Relaxed structures: Pnma CaZrO3(010) on Pm-3m CsPbCl3(100)

1 cell of CaZrO3(010) on 1 of CsPbCl3(100), with [100] along [010]; the film is strained by +0.9% and −2.4% in the plane and +0.5% along its normal. The learned potential PET-MAD placed the film on the substrate, for up to three pairs of terminations. DFT then relaxed up to 6 Å on each side of the interface, with the rest of the substrate held and the rest of the film rigid, and the same atoms of each slab alone.

The interface (10 Ca, 12 Cl, 4 Cs, 30 O, 4 Pb and 10 Zr atoms), relaxed in r2SCAN+rVV10:
70
Lattice="5.6251 0 0 0 5.6251 0 0 0 53.76" pbc="T T F"
Cl 2.775 2.801 6.791
Cs 5.617 5.624 7.336
Pb 2.801 2.815 9.562
Cl 2.793 0.001 9.695
Cl 5.617 2.798 9.7
Cs 0 0 12.487
Cl 2.813 2.813 12.487
Cl 2.813 0 15.3
Cl 0 2.813 15.3
Pb 2.813 2.813 15.3
Cs 0 0 18.112
Cl 2.813 2.813 18.112
Cl 2.813 0 20.925
Cl 0 2.813 20.925
Pb 2.813 2.813 20.925
Cs 0.008 5.541 23.576
Cl 2.801 2.932 23.739
Cl 2.946 0.021 26.235
Cl 5.513 2.313 26.268
Pb 2.731 2.908 26.654
O 3.821 3.658 28.638
O 1.124 4.349 28.583
Zr 0.028 2.737 28.955
Zr 2.855 5.437 28.98
O 1.615 1.469 29.319
O 4.417 1.037 29.42
Ca 3.077 2.587 30.836
O 5.437 3.275 30.912
O 2.623 4.9 30.922
Ca 0.273 5.576 30.851
O 4.55 0.966 32.472
O 1.728 1.569 32.452
Zr 0.019 2.674 32.933
Zr 2.836 5.497 32.939
O 3.965 3.799 33.394
O 1.156 4.367 33.399
O 3.075 0.467 34.931
O 0.248 2.087 34.931
Ca 2.574 2.737 34.93
Ca 5.391 5.438 34.928
O 3.944 3.793 36.492
O 1.133 4.394 36.485
Zr 0.024 2.69 36.941
Zr 2.836 5.502 36.941
O 4.533 0.989 37.401
O 1.727 1.584 37.393
Ca 3.101 2.639 38.95
O 5.428 3.293 38.952
O 2.6 4.911 38.952
Ca 0.282 5.568 38.95
O 4.538 0.986 40.506
O 1.729 1.584 40.511
Zr 0.025 2.689 40.961
Zr 2.837 5.501 40.961
O 3.948 3.795 41.415
O 1.137 4.393 41.422
O 3.067 0.462 42.955
O 0.252 2.103 42.955
Ca 2.575 2.723 42.955
Ca 5.389 5.466 42.957
O 3.859 3.731 44.607
O 1.046 4.458 44.609
Zr 0.027 2.662 45.004
Zr 2.84 5.527 45.003
O 4.599 0.906 45.386
O 1.785 1.657 45.389
Ca 3.122 2.866 46.792
Ca 0.31 5.324 46.789
O 5.367 3.187 46.965
O 2.555 5.003 46.965

The slab of Pm-3m CsPbCl3(100) alone (12 Cl, 4 Cs and 4 Pb atoms), relaxed in r2SCAN+rVV10:
20
Lattice="5.6251 0 0 0 5.6251 0 0 0 33.6" pbc="T T F"
Cl 2.775 2.801 6.956
Cs 5.617 5.624 7.501
Pb 2.801 2.815 9.727
Cl 2.793 0.001 9.86
Cl 5.617 2.798 9.865
Cs 0 0 12.652
Cl 2.813 2.813 12.652
Cl 2.813 0 15.464
Cl 0 2.813 15.464
Pb 2.813 2.813 15.464
Cs 0 0 18.277
Cl 2.813 2.813 18.277
Cl 2.813 0 21.09
Cl 0 2.813 21.09
Pb 2.813 2.813 21.09
Cs 0.02 5.616 23.928
Cl 2.808 2.809 23.95
Cl 0.001 2.804 26.241
Cl 2.821 5.62 26.241
Pb 2.817 2.805 26.611

The strained slab of Pnma CaZrO3(010) alone (10 Ca, 30 O and 10 Zr atoms), relaxed in r2SCAN+rVV10:
50
Lattice="5.6251 0 0 0 5.6251 0 0 0 32" pbc="T T F"
O 3.895 3.738 6.79
O 1.083 4.432 6.79
Zr 0.037 2.806 7.236
Zr 2.85 5.365 7.236
O 4.38 1.084 7.593
O 1.568 1.463 7.595
Ca 0.257 0.011 9.025
Ca 3.069 2.535 9.027
O 5.444 3.309 9.152
O 2.631 4.862 9.153
O 4.528 0.992 10.675
O 1.716 1.554 10.681
Zr 0.019 2.679 11.172
Zr 2.834 5.491 11.172
O 3.987 3.819 11.653
O 1.176 4.35 11.653
O 3.079 0.464 13.162
O 0.251 2.084 13.162
Ca 2.578 2.734 13.161
Ca 5.394 5.435 13.159
O 3.947 3.79 14.723
O 1.137 4.391 14.716
Zr 0.028 2.687 15.172
Zr 2.839 5.498 15.172
O 4.537 0.986 15.632
O 1.73 1.581 15.624
Ca 3.105 2.635 17.181
O 5.431 3.29 17.183
O 2.603 4.908 17.183
Ca 0.285 5.565 17.181
O 4.541 0.983 18.737
O 1.732 1.581 18.742
Zr 0.029 2.686 19.192
Zr 2.841 5.497 19.192
O 3.952 3.792 19.646
O 1.141 4.389 19.653
O 3.07 0.459 21.186
O 0.255 2.1 21.186
Ca 2.578 2.72 21.186
Ca 5.392 5.463 21.188
O 3.863 3.728 22.838
O 1.05 4.455 22.84
Zr 0.03 2.659 23.235
Zr 2.844 5.524 23.234
O 4.602 0.903 23.617
O 1.788 1.654 23.62
Ca 3.125 2.863 25.023
Ca 0.313 5.321 25.02
O 5.371 3.183 25.196
O 2.559 5 25.196

The interface (10 Ca, 12 Cl, 4 Cs, 30 O, 4 Pb and 10 Zr atoms), relaxed in r2SCAN+rVV10:
70
Lattice="5.6251 0 0 0 5.6251 0 0 0 53.76" pbc="T T F"
Cl 2.775 2.801 6.519
Cs 5.617 5.624 7.064
Pb 2.801 2.815 9.29
Cl 2.793 0.001 9.423
Cl 5.617 2.798 9.428
Cs 0 0 12.215
Cl 2.813 2.813 12.215
Cl 2.813 0 15.028
Cl 0 2.813 15.028
Pb 2.813 2.813 15.028
Cs 0 0 17.84
Cl 2.813 2.813 17.84
Cl 2.813 0 20.653
Cl 0 2.813 20.653
Pb 2.813 2.813 20.653
Cs 0.077 5.609 23.313
Cl 2.768 2.861 23.467
Cl 0.088 2.336 26.212
Cl 2.786 5.597 26.228
Pb 2.881 2.803 26.404
O 2.609 3.043 28.75
O 5.356 4.779 28.894
Ca 0.296 2.648 28.954
Ca 3.15 5.275 28.96
O 1.757 0.804 30.369
O 4.56 1.47 30.369
Zr 2.847 2.518 30.815
Zr 0.032 5.354 30.776
O 1.092 3.592 31.206
O 3.88 4.275 31.241
O 0.254 0.314 32.841
O 3.061 1.943 32.82
Ca 5.392 2.581 32.833
Ca 2.567 5.295 32.838
O 1.132 3.637 34.383
O 3.948 4.239 34.376
Zr 2.838 2.535 34.832
Zr 0.025 5.346 34.832
O 1.722 0.834 35.293
O 4.541 1.428 35.284
Ca 0.29 2.483 36.841
O 2.616 3.138 36.843
O 5.414 4.756 36.843
Ca 3.096 5.412 36.842
O 1.726 0.831 38.397
O 4.543 1.428 38.402
Zr 2.839 2.534 38.852
Zr 0.026 5.345 38.852
O 1.137 3.64 39.306
O 3.951 4.237 39.313
O 0.264 0.312 40.864
O 3.062 1.931 40.864
Ca 5.388 2.582 40.863
Ca 2.58 5.282 40.861
O 1.132 3.637 42.425
O 3.948 4.239 42.418
Zr 2.825 2.529 42.862
Zr 0.014 5.347 42.862
O 4.529 1.419 43.343
O 1.714 0.835 43.351
O 2.62 3.153 44.878
O 5.431 4.725 44.877
Ca 0.254 2.404 44.991
Ca 3.066 5.475 44.993
O 1.574 0.923 46.444
O 4.386 1.326 46.44
Zr 2.846 2.656 46.797
Zr 0.033 5.221 46.796
O 1.069 3.582 47.223
O 3.882 4.293 47.229

The strained slab of Pnma CaZrO3(010) alone (10 Ca, 30 O and 10 Zr atoms), relaxed in r2SCAN+rVV10:
50
Lattice="5.6251 0 0 0 5.6251 0 0 0 32" pbc="T T F"
O 2.571 3.041 6.803
O 5.385 4.85 6.803
Ca 0.328 2.715 6.973
Ca 3.141 5.176 6.973
O 1.805 0.755 8.374
O 4.616 1.51 8.374
Zr 2.855 2.511 8.762
Zr 0.042 5.38 8.761
O 1.07 3.589 9.163
O 3.883 4.302 9.161
O 0.258 0.314 10.802
O 3.068 1.954 10.802
Ca 5.393 2.585 10.806
Ca 2.582 5.307 10.801
O 3.953 4.246 12.347
O 1.138 3.644 12.354
Zr 2.844 2.542 12.803
Zr 0.03 5.353 12.803
O 1.728 0.841 13.264
O 4.546 1.435 13.255
Ca 0.296 2.49 14.812
O 2.622 3.145 14.815
O 5.42 4.763 14.814
Ca 3.102 5.42 14.813
O 1.732 0.838 16.368
O 4.549 1.436 16.373
Zr 2.845 2.541 16.823
Zr 0.032 5.352 16.823
O 1.143 3.647 17.277
O 3.957 4.244 17.284
O 0.27 0.319 18.835
O 3.067 1.938 18.835
Ca 5.394 2.589 18.834
Ca 2.586 5.29 18.832
O 1.138 3.644 20.396
O 3.953 4.246 20.389
Zr 2.831 2.536 20.833
Zr 0.02 5.354 20.833
O 1.72 0.842 21.323
O 4.534 1.427 21.314
O 2.626 3.161 22.849
O 5.437 4.732 22.848
Ca 0.26 2.411 22.962
Ca 3.072 5.482 22.964
O 1.58 0.93 24.415
O 4.391 1.333 24.411
Zr 2.852 2.663 24.768
Zr 0.038 5.228 24.767
O 1.075 3.589 25.194
O 3.888 4.3 25.2

The interface (10 Ca, 12 Cl, 4 Cs, 30 O, 4 Pb and 10 Zr atoms), relaxed in r2SCAN+rVV10:
70
Lattice="5.6251 0 0 0 5.6251 0 0 0 53.76" pbc="T T F"
Pb 2.801 2.806 6.776
Cl 5.622 2.8 7.169
Cl 2.805 5.62 7.169
Cl 2.81 2.803 9.451
Cs 5.623 5.618 9.498
Cl 2.813 0 12.322
Cl 0 2.813 12.322
Pb 2.813 2.813 12.322
Cs 0 0 15.134
Cl 2.813 2.813 15.134
Cl 2.813 0 17.947
Cl 0 2.813 17.947
Pb 2.813 2.813 17.947
Cs 0 0 20.759
Cl 2.813 2.813 20.759
Cl 2.816 5.566 23.254
Cl 0.009 2.669 23.412
Pb 2.825 2.791 23.574
Cs 0.007 5.371 25.792
Cl 2.861 3.347 26.407
O 4.112 0.473 28.436
O 1.239 5.579 28.512
Zr 2.958 4.54 28.925
Zr 0.14 1.544 29.076
O 4.483 3.199 29.415
O 1.658 2.868 29.451
Ca 0.366 4.316 30.833
Ca 3.154 1.782 30.857
O 2.746 5.081 30.901
O 5.522 0.986 30.955
O 1.806 2.776 32.472
O 4.622 3.334 32.467
Zr 2.929 4.474 32.928
Zr 0.113 1.653 32.971
O 4.073 0.52 33.433
O 1.264 5.601 33.424
Ca 2.673 1.602 34.94
O 0.357 2.256 34.943
O 3.155 3.876 34.943
Ca 5.481 4.526 34.942
O 4.04 0.558 36.497
O 1.225 5.582 36.504
Zr 0.118 1.665 36.953
Zr 2.931 4.479 36.953
O 1.815 2.778 37.413
O 4.633 3.373 37.405
O 5.507 1.075 38.964
Ca 3.189 1.732 38.962
Ca 0.383 4.427 38.962
O 2.709 5.082 38.964
O 1.819 2.775 40.518
O 4.636 3.373 40.523
Zr 0.119 1.664 40.973
Zr 2.932 4.478 40.973
O 4.044 0.556 41.434
O 1.23 5.584 41.427
Ca 2.67 1.63 42.968
O 0.348 2.251 42.967
O 3.159 3.892 42.967
Ca 5.481 4.512 42.967
O 3.953 0.622 44.621
O 1.141 5.52 44.618
Zr 0.122 1.69 45.015
Zr 2.933 4.451 45.016
O 1.88 2.695 45.398
O 4.692 3.446 45.401
Ca 3.217 1.487 46.801
Ca 0.403 4.655 46.804
O 5.462 1.166 46.977
O 2.649 4.975 46.977

The slab of Pm-3m CsPbCl3(100) alone (12 Cl, 4 Cs and 4 Pb atoms), relaxed in r2SCAN+rVV10:
20
Lattice="5.6251 0 0 0 5.6251 0 0 0 33.6" pbc="T T F"
Pb 2.801 2.806 6.96
Cl 5.622 2.8 7.354
Cl 2.805 5.62 7.354
Cl 2.81 2.803 9.635
Cs 5.623 5.618 9.682
Cl 2.813 0 12.506
Cl 0 2.813 12.506
Pb 2.813 2.813 12.506
Cs 0 0 15.319
Cl 2.813 2.813 15.319
Cl 2.813 0 18.132
Cl 0 2.813 18.132
Pb 2.813 2.813 18.132
Cs 0 0 20.944
Cl 2.813 2.813 20.944
Cl 2.828 0.003 23.738
Cl 0.004 2.809 23.737
Pb 2.814 2.815 23.846
Cs 0.032 5.623 26.056
Cl 2.769 2.819 26.616
